Relaxed structures from a DFT study of P on Se's site in free-standing monolayer 1T-PtSe2

They can include metastable forms and reference structures, such as a clean host or a free molecule. Learned potentials proposed many of the starting structures, and made any amorphous part.

A slab (PPt25Se49, charge -1), relaxed in rev-vdW-DF2:
75
Lattice="18.5935 0 0 -9.2967 16.1024 0 0 0 19" pbc="T T F"
Se 1.857 1.075 8.128
Se 16.736 1.075 8.129
Se 0 4.291 8.128
Se 3.81 4.347 8.123
Se 14.783 4.347 8.124
Se 9.297 13.851 8.124
Se 5.588 1.084 8.176
Se 9.297 1.086 8.2
Se 13.006 1.084 8.177
Se 7.452 4.299 8.219
Se 11.142 4.299 8.22
Se -1.874 7.517 8.176
Se 1.873 7.518 8.176
Se 5.59 7.524 8.219
Se 9.297 7.515 8.232
Se 13.004 7.524 8.22
Se -3.729 10.729 8.2
Se 0 10.733 8.176
Se 3.729 10.729 8.2
Se 7.435 10.72 8.219
Se 11.159 10.72 8.219
Se -5.583 13.941 8.176
Se 5.582 13.942 8.177
Se -1.861 13.956 8.176
Se 1.861 13.956 8.177
Pt 0 0.042 9.448
Pt -1.824 3.2 9.448
Pt 1.824 3.2 9.447
Pt 3.713 0.003 9.475
Pt 7.435 0 9.509
Pt 11.159 0 9.509
Pt 14.881 0.004 9.476
Pt 5.576 3.22 9.516
Pt 9.297 3.219 9.545
Pt 13.017 3.22 9.517
Pt -3.717 6.44 9.517
Pt 0 6.434 9.475
Pt 3.717 6.44 9.516
Pt 7.437 6.441 9.549
Pt 11.157 6.441 9.55
Pt -5.577 9.662 9.545
Pt -1.858 9.659 9.509
Pt 1.858 9.659 9.509
Pt 5.577 9.662 9.545
Pt 9.297 9.662 9.549
Pt -7.438 12.884 9.517
Pt -3.72 12.884 9.509
Pt 0 12.882 9.502
Pt 3.72 12.884 9.509
Pt 7.438 12.884 9.517
P 0 2.147 10.602
Se 3.681 2.149 10.791
Se 14.912 2.149 10.792
Se -1.842 5.334 10.791
Se 1.842 5.334 10.791
Se 5.562 5.358 10.849
Se 0 8.574 10.821
Se -1.855 11.811 10.832
Se 1.855 11.811 10.832
Se 9.297 11.827 10.85
Se -3.731 15.036 10.821
Se 0 15.023 10.832
Se 3.73 15.036 10.822
Se -7.457 15.061 10.791
Se 7.457 15.061 10.792
Se 7.428 2.129 10.86
Se 11.166 2.129 10.86
Se 9.297 5.361 10.877
Se 13.031 5.359 10.85
Se -3.699 8.589 10.86
Se 3.699 8.588 10.86
Se 7.432 8.591 10.877
Se 11.161 8.591 10.877
Se -5.568 11.826 10.86
Se 5.568 11.825 10.86
